Relaxed point defects in Ta3C (R-3m)

Each is one defect in a periodic cell, named by the atoms that it adds and removes. Nearby atoms may have rearranged, and its site needn't be the most stable one. Unless it was free, the lattice is the bulk crystal's, which may come from another functional.

Ga in place of one C atom (C15GaTa48), relaxed in r2SCAN:
64
Lattice="6.1413 -3.5457 -7.376 0 7.0913 -7.376 6.1413 3.5457 7.376" pbc="T T T"
Ta 6.141 1.767 -12.366
Ta 4.601 4.435 -12.366
Ta 7.681 4.435 -12.366
Ta 6.141 3.546 -9.842
Ta 4.589 -0.856 -7.376
Ta 3.071 1.773 -7.376
Ta 6.141 1.775 -7.425
Ta 1.553 4.402 -7.376
Ta 4.608 4.431 -7.425
Ta 7.675 4.431 -7.425
Ta 4.477 2.585 -5.111
Ta 7.805 2.585 -5.111
Ta 6.141 5.467 -5.111
Ta 6.141 0.014 -4.957
Ta 3.082 5.312 -4.957
Ta 9.2 5.312 -4.957
Ta 3.046 -0.014 -4.942
Ta 9.237 -0.014 -4.942
Ta 1.511 2.645 -4.942
Ta 10.772 2.645 -4.942
Ta 4.606 8.006 -4.942
Ta 7.676 8.006 -4.942
C 3.071 -1.773 -3.688
C 6.141 -1.775 -3.72
C 1.533 0.885 -3.656
C 4.602 0.88 -3.688
C 7.68 0.88 -3.688
C 10.749 0.885 -3.656
C 0 3.546 -3.688
C 3.063 3.546 -3.688
Ga 6.141 3.546 -3.688
C 9.219 3.546 -3.688
C 1.533 6.206 -3.72
C 4.602 6.211 -3.688
C 7.68 6.211 -3.688
C 10.749 6.206 -3.72
C 6.141 8.867 -3.656
Ta 4.606 -0.915 -2.434
Ta 7.676 -0.915 -2.434
Ta 3.082 1.78 -2.419
Ta 9.2 1.78 -2.419
Ta 1.511 4.447 -2.434
Ta 10.772 4.447 -2.434
Ta 3.046 7.106 -2.434
Ta 6.141 7.078 -2.419
Ta 9.237 7.106 -2.434
Ta 6.141 1.624 -2.265
Ta 4.477 4.506 -2.265
Ta 7.805 4.506 -2.265
Ta 0 0 0
Ta 3.106 0 0
Ta 6.141 0 0
Ta 9.177 0 0
Ta 1.553 2.689 0
Ta 4.608 2.66 0.049
Ta 7.675 2.66 0.049
Ta 3.071 5.319 0
Ta 6.141 5.317 0.049
Ta 4.589 7.948 0
Ta 6.141 3.546 2.466
C 3.071 1.773 3.688
Ta 4.601 2.657 4.99
Ta 7.681 2.657 4.99
Ta 6.141 5.324 4.99
